Relaxed structures from a DFT study of interstitial Cr in B4C (Cm)

They can include metastable forms and reference structures, such as a clean host or a free molecule. Learned potentials proposed many of the starting structures, and made any amorphous part.

A periodic cell (B96C24Cr, charge -1, net moment 1 μB), relaxed in HSE06:
121
Lattice="-4.8622 0 8.8409 -8.7521 -5.594 -0.0004 8.7521 -5.594 0.0004" pbc="T T T"
B -4.38 -8.382 0.008
B 0.01 -5.598 0.006
B 0.878 -9.751 0.52
B 0.881 -7.029 0.527
B -3.509 -6.945 0.534
B 5.285 -6.941 0.461
B -3.503 -4.225 0.494
B 0.879 -4.155 0.53
B 5.26 -4.221 0.52
B 0.882 -1.421 0.54
B -1.999 -9.277 1.346
B 3.815 -7.439 1.322
B 2.382 -6.481 1.333
B -6.37 -4.689 1.336
B 2.383 -4.689 1.346
B -1.993 -3.684 1.308
B -1.985 -1.883 1.308
B -0.573 -10.271 1.418
B -4.948 -7.473 1.441
B -2.004 -7.477 1.352
B -6.369 -6.484 1.358
B -0.563 -6.497 1.438
B -0.566 -4.682 1.426
B -4.949 -3.681 1.358
B 3.811 -3.697 1.433
B -0.566 -0.893 1.421
B 5.333 -6.925 2.188
B -3.426 -4.23 2.21
B 0.941 -9.762 2.266
B 0.953 -7.015 2.274
B -3.445 -6.938 2.295
B 0.945 -4.166 2.275
B 5.318 -4.203 2.272
B 0.94 -1.411 2.277
B -2.563 -2.757 2.733
B -4.474 -2.646 2.747
B -2.563 -8.376 2.79
B -6.934 -5.59 2.806
B 1.825 -5.586 2.79
B -4.357 -8.374 2.907
B -8.733 -5.587 2.89
B 0.029 -5.593 2.905
C 1.052 -8.388 3.09
C -3.332 -5.577 3.106
C 5.438 -5.589 3.075
C 1.06 -2.791 3.108
B -0.284 -8.405 3.569
B 4.093 -5.609 3.57
B -0.29 -2.805 3.581
B -4.656 -5.291 3.788
C -1.617 -8.404 4.084
C -6.051 -5.626 4.105
C 2.757 -5.552 4.087
C -1.63 -2.788 4.084
C -5.171 -2.576 4.159
Cr -3.645 -3.782 4.326
B -6.81 -8.387 4.429
C -5.079 -8.382 4.401
C -9.453 -5.595 4.386
B -2.416 -5.638 4.424
C -0.69 -5.599 4.403
B -6.806 -2.807 4.405
B -2.442 -0.013 4.405
B -1.565 -9.77 4.935
B -5.943 -6.951 4.943
B 2.811 -6.935 4.908
B 2.819 -4.213 4.945
B -1.545 -1.425 4.937
B -1.533 -7.053 4.95
B -5.867 -4.27 4.957
B -1.545 -4.173 4.984
B -8.796 -4.702 5.748
B -4.394 -2.014 5.708
B -3.009 -10.297 5.842
B -4.428 -9.292 5.761
B -4.423 -7.499 5.765
B 1.401 -7.485 5.84
B -8.798 -6.501 5.763
B -0.019 -6.51 5.768
B -0.024 -4.712 5.771
B -7.357 -3.706 5.833
B -3.007 -0.933 5.841
B -7.372 -7.493 5.865
B -2.954 -6.563 5.879
B 1.386 -3.708 5.863
B -2.952 -4.791 6.028
B -4.377 -3.869 6.091
B -1.487 -9.787 6.674
B -1.444 -7.051 6.688
B -5.861 -6.981 6.699
B -5.91 -4.242 6.745
B -1.422 -4.207 6.728
B 2.903 -4.226 6.691
B -5.806 -1.395 6.654
B -1.487 -1.437 6.683
B -4.98 -8.396 7.212
B -9.37 -5.605 7.199
B -0.556 -5.615 7.211
B -6.778 -8.4 7.334
B -11.165 -5.608 7.316
B -6.777 -2.794 7.316
B -4.999 -2.82 7.266
B -2.351 -5.641 7.37
C -1.333 -8.419 7.484
C 3.068 -5.614 7.487
C -1.361 -2.812 7.522
C -5.746 -5.635 7.556
B 1.719 -5.611 7.942
B -2.677 -8.397 7.975
B -7.088 -5.602 8.006
B -2.719 -2.812 7.981
C -4.018 -8.387 8.496
C -8.434 -5.593 8.493
C 0.393 -5.571 8.482
C -4.04 -2.775 8.542
C -7.511 -8.383 8.823
B -0.462 -8.39 8.785
B -13.604 -5.592 8.83
C -11.881 -5.593 8.82
C -3.12 -5.596 8.829
C -7.497 -2.776 8.781

A periodic cell (B96C24Cr, charge -2), relaxed in HSE06:
121
Lattice="-4.8622 0 8.8409 -8.7521 -5.594 -0.0004 8.7521 -5.594 0.0004" pbc="T T T"
B -0.023 -11.168 0.002
C -2.65 -8.392 0.004
B -0.023 -5.613 0.002
B -4.379 -2.797 0.007
B 4.088 -2.795 0.098
B 0.838 -9.73 0.518
B -3.48 -6.986 0.51
B 0.842 -7.049 0.519
B 5.244 -6.953 0.526
B -3.506 -4.235 0.523
B 0.819 -4.173 0.521
B 5.271 -4.203 0.515
B 0.821 -1.42 0.522
B -1.989 -9.271 1.331
B -1.99 -7.508 1.329
B -2.009 -3.697 1.33
B -2.01 -1.899 1.329
B -0.601 -10.26 1.431
B 2.324 -6.584 1.377
B -0.6 -6.518 1.433
B -6.388 -6.311 1.377
B 2.364 -4.875 1.376
B -0.601 -4.702 1.43
B -6.431 -4.603 1.374
Cr 2.341 -2.796 1.378
B -0.601 -0.889 1.43
B 3.804 -7.493 1.451
B -4.948 -3.692 1.452
B -4.896 -7.092 1.6
B 3.856 -4.099 1.609
B 0.88 -9.73 2.285
B -7.844 -6.972 2.293
B 0.882 -7.05 2.284
B 5.328 -6.957 2.28
B -3.343 -6.899 2.278
B 5.414 -4.288 2.281
B -3.424 -4.228 2.276
B 0.908 -4.213 2.295
B -2.582 -8.39 2.786
B 1.739 -5.659 2.84
B -7.013 -5.526 2.839
B -2.554 -2.796 2.789
B -4.452 -8.391 2.875
B -8.773 -5.564 2.917
B -0.021 -5.623 2.918
B -4.334 -2.797 2.912
C 1.048 -8.39 3.136
B -4.686 -5.836 3.109
C -3.233 -5.571 3.113
C 5.519 -5.613 3.115
B 4.063 -5.346 3.107
C 1.097 -2.795 3.116
B -0.301 -8.39 3.593
B -0.256 -2.799 3.559
C -5.922 -5.602 3.997
C 2.828 -5.584 3.999
C -1.644 -8.391 4.09
C -1.592 -2.796 4.081
B -6.799 -8.392 4.449
C -5.079 -8.388 4.412
C -9.468 -5.577 4.409
B -2.447 -5.578 4.441
C -0.717 -5.607 4.409
B -6.767 -2.796 4.414
C -5.047 -2.794 4.393
B -2.448 -0.017 4.44
B -5.928 -6.933 4.914
B 2.88 -6.926 4.902
B -5.868 -4.259 4.898
B 2.827 -4.253 4.914
B -1.568 -9.752 4.952
B -1.565 -7.028 4.951
B -1.548 -4.164 4.955
B -1.549 -1.43 4.953
B -4.434 -9.293 5.763
B -7.378 -7.472 5.845
B -4.434 -7.489 5.76
B 1.413 -7.479 5.829
B -8.802 -6.476 5.76
B -0.042 -6.508 5.762
B -8.796 -4.681 5.76
B -0.048 -4.713 5.76
B -7.338 -3.708 5.829
B -4.399 -3.697 5.767
B 1.375 -3.712 5.849
B -4.399 -1.899 5.763
B -3.005 -10.283 5.857
B -3.004 -6.498 5.859
B -2.989 -4.683 5.865
B -2.991 -0.908 5.866
B -1.486 -9.765 6.697
B -5.873 -6.963 6.679
B -1.484 -7.016 6.695
B 2.918 -6.968 6.677
B -5.833 -4.219 6.675
B -1.467 -4.162 6.695
B 2.883 -4.223 6.678
B -1.467 -1.43 6.691
B -5.01 -8.389 7.196
B -9.358 -5.588 7.207
B -0.604 -5.598 7.208
B -4.937 -2.796 7.218
B -6.807 -8.391 7.329
B -11.161 -5.59 7.328
B -2.407 -5.597 7.33
B -6.756 -2.798 7.307
C -1.302 -2.793 7.44
C -1.367 -8.39 7.53
C -5.736 -5.595 7.512
C 3.016 -5.593 7.511
B -2.722 -8.389 7.977
B -7.079 -5.593 8.001
B 1.674 -5.599 8.001
B -2.477 -2.794 8.32
C -4.066 -8.389 8.484
C -8.416 -5.589 8.499
C 0.339 -5.598 8.502
C -3.996 -2.796 8.525
C -3.162 -5.646 8.817
C -11.915 -5.537 8.817
C -7.509 -2.794 8.806

A periodic cell (B96C24Cr, charge -3, net moment 1 μB), relaxed in HSE06:
121
Lattice="-4.8622 0 8.8409 -8.7521 -5.594 -0.0004 8.7521 -5.594 0.0004" pbc="T T T"
C -2.651 -8.391 0.008
B 4.366 -8.391 0.008
B -0.011 -5.591 0.001
B 8.742 -5.596 0.002
B 4.058 -2.795 0.127
B 0.838 -9.739 0.516
B -3.482 -6.988 0.522
B 0.844 -7.04 0.516
B 5.239 -6.952 0.523
B -3.51 -4.235 0.521
B 5.269 -4.2 0.525
B 0.821 -4.133 0.518
B 0.823 -1.461 0.52
B -1.975 -9.271 1.33
B -1.975 -7.508 1.328
B -2.014 -3.697 1.323
B -2.014 -1.899 1.321
B -0.599 -10.269 1.421
B 3.798 -7.489 1.449
B 2.32 -6.568 1.371
B -0.597 -6.51 1.423
B -6.375 -6.338 1.381
B 2.375 -4.846 1.379
B -0.607 -4.699 1.423
B -6.435 -4.619 1.368
B -4.954 -3.696 1.45
B -0.608 -0.892 1.425
Cr 2.347 -2.795 1.467
B -4.869 -7.071 1.639
B 3.882 -4.116 1.644
B -3.311 -9.874 2.295
B 0.882 -9.736 2.275
B 0.885 -7.043 2.275
B 5.328 -6.954 2.276
B -3.312 -6.906 2.294
B -3.423 -4.23 2.274
B 0.895 -4.202 2.294
B 0.896 -1.39 2.293
B -2.546 -8.39 2.792
B 1.738 -5.654 2.833
B -7.015 -5.531 2.832
B -2.558 -2.796 2.783
B -4.425 -8.39 2.879
B -8.772 -5.576 2.914
B -0.021 -5.613 2.914
B -4.339 -2.796 2.902
C 1.055 -8.389 3.115
B -4.686 -5.849 3.064
C -3.226 -5.567 3.115
C 5.527 -5.616 3.116
B 4.066 -5.336 3.067
C 1.088 -2.796 3.136
B -0.291 -8.393 3.57
B -0.262 -2.798 3.565
C -5.917 -5.609 3.984
C 2.834 -5.579 3.987
C -1.618 -8.392 4.105
C -1.602 -2.797 4.082
C -5.068 -8.387 4.416
C -9.468 -5.586 4.412
B -2.451 -5.573 4.444
C -0.717 -5.599 4.411
B -6.773 -2.797 4.4
C -5.053 -2.794 4.379
B -2.45 -0.024 4.444
B -6.792 -8.391 4.453
B -5.922 -6.932 4.912
B 2.874 -6.922 4.885
B -5.873 -4.265 4.882
B 2.834 -4.254 4.911
B -1.565 -9.758 4.954
B -1.561 -7.023 4.952
B -1.553 -4.159 4.962
B -1.554 -1.436 4.962
B -4.41 -1.9 5.749
B -4.431 -9.294 5.767
B -7.373 -7.474 5.849
B -4.431 -7.489 5.764
B 1.405 -7.476 5.814
B -8.805 -6.486 5.767
B -0.044 -6.497 5.76
B -8.798 -4.691 5.757
B -0.051 -4.703 5.767
B -7.346 -3.712 5.814
B -4.408 -3.697 5.754
B -3.003 -10.286 5.858
B -3.002 -6.496 5.86
B -2.994 -4.681 5.868
B 1.381 -3.711 5.852
B -2.995 -0.91 5.87
B -1.484 -9.769 6.696
B -5.87 -6.962 6.682
B -1.482 -7.012 6.695
B 2.906 -6.968 6.659
B -5.845 -4.221 6.658
B -1.476 -4.154 6.709
B 2.885 -4.225 6.681
B -1.476 -1.437 6.705
B -5.008 -8.39 7.2
B -9.357 -5.593 7.21
B -0.603 -5.592 7.211
B -4.965 -2.796 7.186
B -6.806 -8.392 7.334
B -11.16 -5.59 7.331
B -2.406 -5.596 7.333
B -6.769 -2.798 7.288
C -1.37 -8.39 7.526
C -5.734 -5.588 7.51
C 3.019 -5.601 7.509
C -1.34 -2.793 7.475
B -2.723 -8.389 7.981
B -7.071 -5.596 8.018
B 1.684 -5.598 8.018
B -2.523 -2.792 8.378
C -4.064 -8.389 8.488
C -8.413 -5.59 8.501
C 0.343 -5.596 8.503
C -4.051 -2.796 8.471
C -3.152 -5.642 8.818
C -11.904 -5.538 8.819
C -7.517 -2.795 8.797

A periodic cell (B96C24Cr, charge +4, net moment 2 μB), relaxed in HSE06:
121
Lattice="-4.8622 0 8.8409 -8.7521 -5.594 -0.0004 8.7521 -5.594 0.0004" pbc="T T T"
B 0.87 -9.749 0.506
B -3.508 -6.963 0.501
B 0.872 -7.038 0.502
B 5.199 -6.925 0.5
B -3.548 -4.261 0.497
B 0.912 -4.177 0.494
B 5.248 -4.226 0.501
B 0.91 -1.424 0.499
B -2.002 -9.291 1.322
B -2.002 -7.497 1.318
B -6.34 -6.475 1.315
B 2.373 -6.508 1.324
B -6.378 -4.687 1.323
B 2.413 -4.718 1.312
B -2.095 -3.713 1.294
B -2.098 -1.881 1.294
B -0.574 -10.263 1.427
B -4.941 -7.486 1.415
B 3.79 -7.488 1.431
B -0.575 -6.521 1.424
B -0.538 -4.746 1.426
B -4.962 -3.699 1.431
B 3.812 -3.704 1.416
B -0.545 -0.846 1.429
B -3.428 -6.973 2.248
B 5.325 -4.217 2.248
B 0.951 -9.747 2.262
B -7.711 -6.985 2.29
B 0.948 -7.04 2.258
B 5.287 -6.953 2.274
B -3.463 -4.234 2.271
B 1.029 -4.214 2.284
Cr -0.526 -2.792 2.255
B -2.547 -8.391 2.769
B -6.908 -5.564 2.794
B 1.84 -5.628 2.792
B -2.59 -2.797 2.832
B -4.332 -8.391 2.885
B -8.719 -5.557 2.926
B 0.033 -5.64 2.918
B -4.386 -2.798 2.915
C 1.079 -8.393 3.086
C -3.296 -5.603 3.07
C 5.456 -5.586 3.076
C 1.121 -2.811 3.15
B -0.266 -8.393 3.576
B -4.635 -5.599 3.562
B 4.116 -5.585 3.563
C -1.612 -8.391 4.064
C -5.974 -5.582 4.076
C 2.775 -5.601 4.074
C -1.481 -2.796 4.072
B -6.692 -8.387 4.394
C -5.018 -8.387 4.39
B 1.944 -8.391 4.409
C -9.463 -5.571 4.384
B -2.445 -5.61 4.393
C -0.714 -5.62 4.376
B 6.309 -5.582 4.397
C -5.085 -2.795 4.399
B 0.113 -2.85 4.487
B -1.567 -9.743 4.928
B -1.563 -7.039 4.924
B 2.818 -6.959 4.939
B -5.909 -6.929 4.928
B 2.842 -4.255 4.925
B -5.933 -4.226 4.938
B -1.583 -4.183 4.911
B -1.57 -1.41 4.913
B -8.84 -6.483 5.711
B -0.046 -6.503 5.74
B -8.801 -4.683 5.745
B -0.098 -4.699 5.692
B -3.006 -10.283 5.837
B -4.428 -9.299 5.751
B -7.385 -7.489 5.798
B -4.426 -7.486 5.753
B 1.374 -7.48 5.834
B -3.003 -6.499 5.838
B -3.018 -4.685 5.831
B -7.38 -3.701 5.837
B -4.434 -3.697 5.76
B 1.371 -3.68 5.796
B -4.432 -1.899 5.758
B -3.014 -0.909 5.832
B -1.486 -9.764 6.677
B -5.865 -6.956 6.685
B -1.477 -7.013 6.672
B 2.884 -6.969 6.684
B -5.869 -4.215 6.682
B -1.506 -4.168 6.671
B 2.885 -4.231 6.683
B -1.502 -1.423 6.671
B -5.017 -8.391 7.202
B -9.364 -5.601 7.192
B -0.608 -5.579 7.187
B -4.995 -2.796 7.207
B -6.809 -8.389 7.31
B -11.159 -5.597 7.302
B -2.405 -5.591 7.299
B -6.795 -2.795 7.302
C -1.37 -8.385 7.499
C -5.738 -5.589 7.506
C 3.016 -5.595 7.506
C -1.358 -2.796 7.486
B -2.723 -8.392 7.959
B -7.089 -5.595 7.967
B 1.666 -5.593 7.969
B -2.704 -2.794 7.966
C -4.064 -8.394 8.482
C -8.427 -5.605 8.48
C 0.326 -5.582 8.48
C -4.045 -2.799 8.507
B -4.851 -11.18 8.809
C -7.521 -8.39 8.794
B -0.508 -8.391 8.814
C -11.874 -5.59 8.799
B -4.85 -5.606 8.808
C -3.119 -5.601 8.795
C -7.558 -2.796 8.77
B -0.496 -2.799 8.817

A periodic cell (B96C24Cr, charge -4), relaxed in HSE06:
121
Lattice="-4.8622 0 8.8409 -8.7521 -5.594 -0.0004 8.7521 -5.594 0.0004" pbc="T T T"
B 8.647 -5.595 0.002
B -4.362 -2.802 0
B 0.921 -7.03 0.432
B 0.843 -9.762 0.531
B -3.497 -6.955 0.533
B 5.257 -6.955 0.548
B 5.236 -4.254 0.529
B -3.5 -4.231 0.535
B 0.854 -4.155 0.491
B 0.847 -1.426 0.53
B -1.997 -7.515 1.34
B -0.545 -6.548 1.307
B 2.41 -6.488 1.261
B 2.379 -4.683 1.295
B -2.012 -9.304 1.366
B -4.95 -7.465 1.425
B 3.809 -7.495 1.407
B -6.4 -6.496 1.365
B -6.406 -4.696 1.362
B -0.581 -4.71 1.367
B -4.961 -3.715 1.425
B -2.01 -3.698 1.362
B 3.802 -3.681 1.416
B -2.009 -1.902 1.362
B -0.591 -10.283 1.452
B -0.593 -0.907 1.451
B 1.028 -7.072 2.142
B 0.95 -4.156 2.207
B 0.903 -9.745 2.313
B 5.286 -6.975 2.277
B -3.434 -6.944 2.284
B -3.452 -4.233 2.282
B 5.294 -4.206 2.277
B 0.899 -1.446 2.31
B -0.01 -5.764 2.721
B 1.822 -5.621 2.705
B -2.556 -8.395 2.814
B -6.902 -5.593 2.813
B -2.599 -2.774 2.804
B -4.366 -8.365 2.886
B -8.734 -5.595 2.923
B -4.385 -2.807 2.885
C 0.98 -8.353 3.087
C -3.282 -5.585 3.092
C 5.393 -5.589 3.12
C 0.952 -2.837 3.125
B 4.045 -5.583 3.595
B -0.332 -7.829 3.717
B -0.412 -3.156 3.852
B -4.418 -5.621 4.045
C -1.656 -8.452 4.124
C -0.557 -6.286 4.117
C -5.927 -5.585 4.103
C 2.701 -5.605 4.09
C -1.77 -2.671 4.111
B -2.212 -5.588 4.288
B -2.46 -11.166 4.441
B -6.832 -8.359 4.396
C -5.114 -8.375 4.366
B 1.892 -8.384 4.394
C -9.468 -5.585 4.412
Cr 0.664 -4.642 4.359
C -5.107 -2.784 4.382
B -1.557 -9.767 4.931
B 2.803 -6.98 4.95
B -5.948 -4.22 4.934
B -1.544 -4.049 4.904
B -1.609 -1.393 4.947
B -1.773 -7.127 4.99
B -5.995 -6.924 4.952
B 2.812 -4.211 4.97
B -4.393 -9.241 5.747
B -4.446 -7.451 5.696
B -3.112 -6.372 5.707
B 0.05 -6.442 5.716
B -4.414 -3.651 5.738
B -8.836 -6.495 5.774
B -8.814 -4.701 5.767
B -2.97 -4.626 5.797
B -7.38 -3.706 5.849
B -4.451 -1.861 5.774
B -2.992 -10.252 5.861
B -7.382 -7.461 5.88
B 1.373 -7.513 5.883
B -3.024 -0.867 5.88
B 1.452 -3.669 6.048
B 0.301 -4.809 6.291
B -1.412 -7.009 6.646
B -5.736 -9.788 6.702
B -1.483 -9.76 6.697
B -5.864 -6.94 6.681
B 2.867 -6.929 6.704
B -5.854 -4.188 6.671
B -1.407 -4.157 6.669
B -1.513 -1.405 6.704
B -4.929 -8.351 7.181
B -9.382 -5.59 7.221
B -4.993 -2.764 7.205
B -11.183 -5.579 7.345
B -2.474 -5.543 7.263
B -6.777 -2.786 7.332
B -6.714 -8.342 7.367
B -0.747 -5.614 7.361
C -1.307 -8.381 7.503
C -5.73 -5.562 7.48
C 2.908 -5.547 7.516
C -1.346 -2.774 7.523
B 1.367 -5.386 7.572
B -2.656 -8.375 7.934
B -2.703 -2.887 7.935
B -7.073 -5.579 7.963
C -3.989 -8.409 8.463
C -8.404 -5.593 8.498
C -4.036 -2.785 8.488
C 0.275 -5.636 8.587
C -3.138 -5.582 8.748
B -9.233 -8.382 8.84
C -7.491 -8.397 8.836
C -11.929 -5.589 8.831
B -4.858 -5.591 8.785
C -7.502 -2.785 8.833

A periodic cell (B96C24Cr, charge +6), relaxed in HSE06:
121
Lattice="-4.8622 0 8.8409 -8.7521 -5.594 -0.0004 8.7521 -5.594 0.0004" pbc="T T T"
B 0.855 -9.759 0.503
B -3.505 -6.965 0.497
B 0.857 -7.025 0.501
B 5.21 -6.918 0.48
B -3.538 -4.271 0.482
B 0.925 -4.153 0.468
B 5.25 -4.228 0.499
B 0.925 -1.444 0.467
B -2.002 -9.299 1.326
B -2 -7.495 1.321
B -6.338 -6.494 1.304
B 2.367 -6.484 1.324
B -6.387 -4.706 1.322
B 2.413 -4.694 1.308
B -2.086 -3.694 1.298
B -2.085 -1.913 1.296
B -0.583 -10.278 1.434
B -4.937 -7.49 1.412
B 3.789 -7.475 1.424
B -0.586 -6.51 1.429
B -0.519 -4.692 1.437
B -4.962 -3.714 1.422
B 3.815 -3.701 1.415
B -0.522 -0.904 1.441
B -3.43 -6.976 2.248
B 5.324 -4.215 2.249
B 0.947 -9.749 2.263
B -7.736 -7.019 2.28
B 0.942 -7.031 2.262
B 5.28 -6.93 2.263
B -3.47 -4.259 2.261
B 1.003 -4.174 2.283
Cr -0.586 -2.801 2.433
B -2.547 -8.391 2.774
B -6.918 -5.575 2.801
B 1.832 -5.616 2.8
B -2.625 -2.798 2.809
B -4.33 -8.392 2.886
B -8.729 -5.554 2.928
B 0.022 -5.633 2.926
B -4.4 -2.802 2.914
C 1.072 -8.392 3.077
C -3.297 -5.603 3.071
C 5.455 -5.589 3.076
C 1.12 -2.795 3.167
B -0.271 -8.389 3.58
B -4.641 -5.616 3.561
B 4.11 -5.57 3.563
C -1.616 -8.39 4.068
C -5.982 -5.592 4.073
C 2.767 -5.595 4.07
C -1.543 -2.799 4.074
B -6.675 -8.391 4.403
C -5.011 -8.385 4.391
B 1.939 -8.391 4.401
C -9.467 -5.568 4.377
B -2.448 -5.614 4.39
C -0.72 -5.614 4.375
B 6.308 -5.578 4.392
C -5.088 -2.797 4.392
B 0.155 -2.787 4.633
B -1.568 -9.742 4.926
B -1.564 -7.039 4.925
B 2.809 -6.956 4.931
B -5.896 -6.927 4.933
B 2.851 -4.262 4.932
B -5.939 -4.23 4.928
B -1.581 -4.192 4.913
B -1.566 -1.405 4.914
B -8.844 -6.505 5.693
B -0.044 -6.5 5.735
B -8.797 -4.689 5.731
B -0.098 -4.685 5.686
B -4.438 -3.697 5.745
B -4.438 -1.897 5.745
B -3.003 -10.29 5.835
B -4.421 -9.303 5.752
B -7.361 -7.497 5.808
B -4.416 -7.485 5.755
B 1.371 -7.479 5.828
B -3.002 -6.494 5.84
B -3.024 -4.676 5.831
B -7.382 -3.705 5.831
B 1.387 -3.685 5.805
B -3.021 -0.918 5.833
B -1.479 -9.771 6.674
B -5.851 -6.953 6.694
B -1.472 -7.01 6.671
B 2.883 -6.971 6.676
B -5.869 -4.214 6.674
B -1.505 -4.164 6.676
B 2.899 -4.235 6.692
B -1.504 -1.429 6.677
B -5.005 -8.394 7.208
B -9.361 -5.611 7.19
B -0.606 -5.573 7.186
B -4.995 -2.796 7.194
B -6.797 -8.391 7.325
B -11.158 -5.603 7.3
B -2.404 -5.586 7.301
B -6.787 -2.796 7.3
C -1.37 -8.389 7.492
C -5.728 -5.578 7.502
C 3.023 -5.604 7.503
C -1.334 -2.796 7.478
B -7.084 -5.597 7.949
B -2.689 -2.798 7.926
B -2.724 -8.387 7.961
B 1.669 -5.593 7.956
C -4.064 -8.393 8.501
C -8.42 -5.613 8.472
C 0.331 -5.578 8.474
C -4.027 -2.799 8.471
C -7.517 -8.393 8.797
B -0.512 -8.394 8.806
C -11.873 -5.599 8.794
B -4.848 -5.581 8.799
C -3.119 -5.589 8.795
C -7.564 -2.795 8.767
B -0.487 -2.801 8.815
B -4.847 -0.015 8.797

A periodic cell (B96C24Cr, charge +5, net moment 1 μB), relaxed in HSE06:
121
Lattice="-4.8622 0 8.8409 -8.7521 -5.594 -0.0004 8.7521 -5.594 0.0004" pbc="T T T"
B 0.867 -9.751 0.504
B -3.507 -6.964 0.498
B 0.872 -7.036 0.5
B 5.209 -6.921 0.492
B -3.54 -4.267 0.493
B 0.915 -4.17 0.483
B 5.248 -4.227 0.499
B 0.914 -1.432 0.484
B -2.003 -9.294 1.323
B -2.001 -7.498 1.318
B -6.336 -6.478 1.309
B 2.369 -6.499 1.324
B -6.384 -4.693 1.322
B 2.414 -4.711 1.309
B -2.085 -3.705 1.301
B -2.087 -1.896 1.3
B -0.574 -10.268 1.428
B -4.94 -7.488 1.413
B 3.796 -7.479 1.43
B -0.577 -6.517 1.423
B -0.522 -4.738 1.43
B -4.956 -3.709 1.429
B 3.812 -3.704 1.415
B -0.53 -0.858 1.434
B -3.429 -6.974 2.246
B 5.324 -4.216 2.247
B 0.95 -9.744 2.26
B -7.722 -6.995 2.283
B 0.948 -7.041 2.258
B 5.288 -6.939 2.271
B -3.462 -4.249 2.269
B 1.012 -4.206 2.279
Cr -0.548 -2.795 2.346
B -2.547 -8.391 2.769
B -6.914 -5.568 2.799
B 1.836 -5.624 2.797
B -2.598 -2.798 2.83
B -4.333 -8.391 2.884
B 0.031 -5.645 2.924
B -8.723 -5.549 2.93
B -4.39 -2.801 2.916
C 1.076 -8.394 3.086
C -3.297 -5.605 3.073
C 5.455 -5.586 3.078
C 1.126 -2.804 3.144
B -0.269 -8.391 3.578
B -4.638 -5.608 3.562
B 4.112 -5.576 3.564
C -1.615 -8.39 4.064
C -5.978 -5.585 4.075
C 2.771 -5.598 4.074
C -1.515 -2.795 4.079
B -6.688 -8.389 4.394
C -5.017 -8.385 4.388
B 1.945 -8.391 4.407
C -9.466 -5.566 4.382
B -2.446 -5.615 4.392
C -0.717 -5.62 4.375
B 6.307 -5.576 4.396
C -5.081 -2.796 4.399
B 0.111 -2.829 4.543
B -1.568 -9.74 4.928
B -1.564 -7.04 4.925
B 2.816 -6.957 4.936
B -5.907 -6.928 4.927
B 2.841 -4.259 4.927
B -5.932 -4.228 4.936
B -1.582 -4.188 4.913
B -1.572 -1.403 4.914
B -4.428 -9.299 5.748
B -8.844 -6.489 5.702
B -0.046 -6.503 5.739
B -8.8 -4.683 5.74
B -0.099 -4.695 5.688
B -3.007 -10.282 5.837
B -7.382 -7.492 5.794
B -4.425 -7.485 5.752
B 1.375 -7.479 5.833
B -3.003 -6.498 5.839
B -3.02 -4.683 5.833
B -7.379 -3.703 5.838
B -4.434 -3.698 5.756
B 1.374 -3.683 5.792
B -4.432 -1.898 5.754
B -3.017 -0.91 5.833
B -1.484 -9.765 6.677
B -5.861 -6.954 6.686
B -1.475 -7.012 6.673
B 2.886 -6.969 6.682
B -5.867 -4.216 6.68
B -1.506 -4.168 6.674
B 2.889 -4.232 6.685
B -1.505 -1.423 6.673
B -5.017 -8.392 7.203
B -9.364 -5.603 7.192
B -0.607 -5.578 7.186
B -4.992 -2.796 7.202
B -6.81 -8.39 7.311
B -11.159 -5.597 7.301
B -2.405 -5.59 7.299
B -6.786 -2.796 7.305
C -1.367 -8.386 7.5
C -5.735 -5.587 7.504
C 3.021 -5.597 7.504
C -1.351 -2.795 7.481
B -2.723 -8.391 7.956
B -7.088 -5.598 7.958
B 1.668 -5.592 7.96
B -2.701 -2.796 7.951
C -4.064 -8.395 8.483
C -8.425 -5.609 8.476
C 0.329 -5.581 8.476
C -4.04 -2.8 8.495
C -7.522 -8.392 8.792
B -0.508 -8.392 8.814
C -11.875 -5.593 8.795
B -4.849 -5.602 8.804
C -3.12 -5.597 8.793
B 3.903 -5.589 8.804
C -7.56 -2.796 8.775
B -0.495 -2.8 8.814
